Relaxed surfaces of Fe8Co2Ga (C2/m)

Miller indices refer to the conventional cell with roughly a = 14.6 Å, b = 2.9 Å, c = 6.4 Å, beta = 105.3°. A slab's termination, or an adsorbate's site, needn't be the most stable one. Unless it was free, the lattice is the bulk crystal's, which may come from another functional.

A (51-1) slab with O added as an adsorbate (10 Co, 40 Fe, 5 Ga and 1 O atoms, net moment 127.7 μB), relaxed in r2SCAN with the first 33 atoms held:
56
Lattice="6.9986 0 0 2.1975 9.0866 0 0 0 22.3942" pbc="T T F"
Ga 5.776 4.076 5.592
Fe 5.718 6.652 5.816
Fe 1.227 0.797 5.941
Fe 5.851 1.547 5.944
Fe 3.497 2.407 5.899
Fe 1.165 3.25 5.92
Fe 3.369 4.903 5.881
Fe 8.056 5.775 5.877
Fe 3.33 7.39 5.912
Co 8.021 8.229 5.983
Co 5.727 9.057 6.008
Co 4.662 0.805 7.928
Co 2.338 1.636 7.919
Fe 7.012 2.449 7.936
Fe 4.652 3.222 7.921
Fe 2.309 4.088 7.925
Fe 6.958 4.909 7.882
Ga 4.598 5.732 7.921
Fe 2.207 6.557 7.884
Fe 6.852 7.393 7.895
Fe 4.542 8.27 7.871
Fe 9.174 9.048 7.918
Fe 1.155 0.873 9.901
Co 3.457 2.462 9.941
Fe 5.808 4.124 9.934
Ga 3.39 7.42 9.947
Fe 7.996 8.236 9.927
Fe 5.674 9.084 9.942
Fe 5.774 1.63 9.96
Co 1.126 3.292 9.953
Fe 3.428 4.881 9.993
Fe 8.105 5.757 9.952
Fe 5.783 6.605 9.968
Ga 7 0.029 11.989
Fe 4.619 0.835 12.013
Fe 2.262 1.665 11.972
Fe 6.939 2.524 11.983
Fe 4.575 3.303 11.954
Co 2.24 4.122 11.966
Co 6.919 4.951 11.961
Fe 4.597 5.797 11.972
Fe 2.241 6.58 12.022
Fe 6.92 7.446 11.995
Fe 4.58 8.288 12.006
Fe 3.397 2.542 13.936
Fe 5.723 4.227 13.936
Fe 3.347 4.968 13.946
Co 8.063 5.788 13.885
Co 5.776 6.579 13.929
Fe 1.062 3.358 13.989
Fe 3.405 7.454 14.016
Fe 8.018 8.208 14.042
Fe 3.523 0.042 14.052
Fe 1.117 0.878 14.163
Ga 5.74 1.705 14.263
O 4.279 8.689 15.17

A (51-1) slab with O added as an adsorbate (10 Co, 40 Fe, 5 Ga and 1 O atoms, net moment 127.6 μB), relaxed in r2SCAN with the first 33 atoms held:
56
Lattice="6.9986 0 0 2.1975 9.0866 0 0 0 22.3942" pbc="T T F"
Ga 5.776 4.076 5.592
Fe 5.718 6.652 5.816
Fe 1.227 0.797 5.941
Fe 5.851 1.547 5.944
Fe 3.497 2.407 5.899
Fe 1.165 3.25 5.92
Fe 3.369 4.903 5.881
Fe 8.056 5.775 5.877
Fe 3.33 7.39 5.912
Co 8.021 8.229 5.983
Co 5.727 9.057 6.008
Co 4.662 0.805 7.928
Co 2.338 1.636 7.919
Fe 7.012 2.449 7.936
Fe 4.652 3.222 7.921
Fe 2.309 4.088 7.925
Fe 6.958 4.909 7.882
Ga 4.598 5.732 7.921
Fe 2.207 6.557 7.884
Fe 6.852 7.393 7.895
Fe 4.542 8.27 7.871
Fe 9.174 9.048 7.918
Fe 1.155 0.873 9.901
Co 3.457 2.462 9.941
Fe 5.808 4.124 9.934
Ga 3.39 7.42 9.947
Fe 7.996 8.236 9.927
Fe 5.674 9.084 9.942
Fe 5.774 1.63 9.96
Co 1.126 3.292 9.953
Fe 3.428 4.881 9.993
Fe 8.105 5.757 9.952
Fe 5.783 6.605 9.968
Ga 6.966 0.015 11.954
Fe 4.609 0.847 12.024
Fe 2.285 1.661 11.973
Fe 6.937 2.528 11.971
Fe 4.569 3.298 11.959
Co 2.252 4.113 11.974
Co 6.926 4.946 11.964
Fe 4.601 5.79 11.975
Fe 2.233 6.552 12.021
Fe 6.927 7.445 11.996
Fe 4.568 8.279 12.009
Fe 5.759 4.189 13.902
Co 8.042 5.819 13.912
Co 5.749 6.602 13.906
Fe 1.213 0.795 13.97
Fe 1.073 3.282 14.028
Fe 3.395 4.952 13.999
Fe 3.463 7.424 13.977
Fe 5.748 9.041 14.026
Fe 3.479 2.443 14.103
Fe 8.079 8.181 14.07
Ga 5.848 1.663 14.271
O 2.527 3.722 15.138

A (51-1) slab with O added as an adsorbate (10 Co, 40 Fe, 5 Ga and 1 O atoms, net moment 127.9 μB), relaxed in r2SCAN with the first 33 atoms held:
56
Lattice="6.9986 0 0 2.1975 9.0866 0 0 0 22.3942" pbc="T T F"
Ga 5.776 4.076 5.592
Fe 5.718 6.652 5.816
Fe 1.227 0.797 5.941
Fe 5.851 1.547 5.944
Fe 3.497 2.407 5.899
Fe 1.165 3.25 5.92
Fe 3.369 4.903 5.881
Fe 8.056 5.775 5.877
Fe 3.33 7.39 5.912
Co 8.021 8.229 5.983
Co 5.727 9.057 6.008
Co 4.662 0.805 7.928
Co 2.338 1.636 7.919
Fe 7.012 2.449 7.936
Fe 4.652 3.222 7.921
Fe 2.309 4.088 7.925
Fe 6.958 4.909 7.882
Ga 4.598 5.732 7.921
Fe 2.207 6.557 7.884
Fe 6.852 7.393 7.895
Fe 4.542 8.27 7.871
Fe 9.174 9.048 7.918
Fe 1.155 0.873 9.901
Co 3.457 2.462 9.941
Fe 5.808 4.124 9.934
Ga 3.39 7.42 9.947
Fe 7.996 8.236 9.927
Fe 5.674 9.084 9.942
Fe 5.774 1.63 9.96
Co 1.126 3.292 9.953
Fe 3.428 4.881 9.993
Fe 8.105 5.757 9.952
Fe 5.783 6.605 9.968
Fe 6.939 2.536 11.95
Ga 6.976 0.042 11.965
Fe 4.616 0.826 11.992
Fe 2.255 1.648 11.975
Fe 4.569 3.298 11.966
Co 2.249 4.11 11.965
Co 6.928 4.949 11.96
Fe 4.607 5.788 11.989
Fe 2.268 6.579 12.047
Fe 6.946 7.445 11.994
Fe 4.558 8.259 12.039
Fe 3.364 4.893 13.943
Co 8.085 5.734 13.882
Co 5.837 6.603 13.902
Fe 3.358 2.478 13.985
Fe 1.055 3.315 13.981
Fe 5.742 4.248 13.96
Fe 5.769 9.051 13.98
Fe 1.232 0.836 14.121
Ga 5.734 1.775 14.133
Fe 8.088 8.13 14.14
Fe 3.58 7.317 14.163
O 2.611 8.579 15.176

A (51-1) slab (10 Co, 40 Fe and 5 Ga atoms, net moment 127.3 μB), relaxed in r2SCAN with the first 33 atoms held:
55
Lattice="6.9986 0 0 2.1975 9.0866 0 0 0 22.3942" pbc="T T F"
Ga 5.776 4.076 5.592
Fe 5.718 6.652 5.816
Fe 1.227 0.797 5.941
Fe 5.851 1.547 5.944
Fe 3.497 2.407 5.899
Fe 1.165 3.25 5.92
Fe 3.369 4.903 5.881
Fe 8.056 5.775 5.877
Fe 3.33 7.39 5.912
Co 8.021 8.229 5.983
Co 5.727 9.057 6.008
Co 4.662 0.805 7.928
Co 2.338 1.636 7.919
Fe 7.012 2.449 7.936
Fe 4.652 3.222 7.921
Fe 2.309 4.088 7.925
Fe 6.958 4.909 7.882
Ga 4.598 5.732 7.921
Fe 2.207 6.557 7.884
Fe 6.852 7.393 7.895
Fe 4.542 8.27 7.871
Fe 9.174 9.048 7.918
Fe 1.155 0.873 9.901
Co 3.457 2.462 9.941
Fe 5.808 4.124 9.934
Ga 3.39 7.42 9.947
Fe 7.996 8.236 9.927
Fe 5.674 9.084 9.942
Fe 5.774 1.63 9.96
Co 1.126 3.292 9.953
Fe 3.428 4.881 9.993
Fe 8.105 5.757 9.952
Fe 5.783 6.605 9.968
Ga 6.982 0.024 11.973
Fe 4.623 0.846 12.014
Fe 2.275 1.666 11.97
Fe 6.931 2.534 11.975
Fe 4.57 3.305 11.959
Co 2.245 4.119 11.976
Co 6.919 4.949 11.967
Fe 4.603 5.795 11.976
Fe 2.235 6.573 12.024
Fe 6.925 7.45 12
Fe 4.572 8.284 12.011
Co 8.05 5.786 13.886
Co 5.754 6.614 13.91
Fe 1.213 0.852 14.01
Fe 3.418 2.506 13.975
Fe 1.087 3.349 14
Fe 5.729 4.207 13.95
Fe 3.354 4.958 13.953
Fe 3.448 7.453 13.983
Fe 5.72 9.068 14.019
Fe 8.057 8.192 14.078
Ga 5.807 1.681 14.305
